Relaxed surfaces of BaLa5Al2N2 (P4/mmm)

Miller indices refer to the conventional cell with roughly a = 5.1 Å, c = 10.9 Å. A slab's termination, or an adsorbate's site, needn't be the most stable one. Unless it was free, the lattice is the bulk crystal's, which may come from another functional.

A (001) slab with AlBa beyond the crystal's formula (Al3Ba2La5N2), relaxed in r2SCAN:
12
Lattice="5.1103 0 0 0 5.1103 0 0 0 26.3856" pbc="T T F"
Ba 2.555 2.555 7.701
Al 0 0 8.536
La 2.555 0 10.608
La 0 2.555 10.608
N 2.555 2.555 10.705
Al 0 0 13.193
La 2.555 2.555 13.193
N 2.555 2.555 15.68
La 2.555 0 15.778
La 0 2.555 15.778
Al 0 0 17.85
Ba 2.555 2.555 18.684

A (001) slab with Ba2 beyond the crystal's formula (Al4Ba4La10N4), relaxed in r2SCAN:
22
Lattice="5.1103 0 0 0 10.2206 0 0 0 26.3856" pbc="T T F"
Ba 2.555 2.709 7.771
Ba 2.555 7.512 7.771
Al 0 5.11 8.556
N 2.555 2.515 10.621
N 2.555 7.705 10.621
La 2.555 0 10.698
La 0 2.601 10.656
La 2.555 5.11 10.746
La 0 7.619 10.656
Al 0 0 13.126
La 2.555 2.555 13.193
La 2.555 7.665 13.193
Al 0 5.11 13.259
La 2.555 0 15.64
La 0 2.509 15.73
La 2.555 5.11 15.687
La 0 7.712 15.73
N 2.555 2.595 15.765
N 2.555 7.626 15.765
Al 0 0 17.829
Ba 2.555 2.401 18.615
Ba 2.555 7.819 18.615
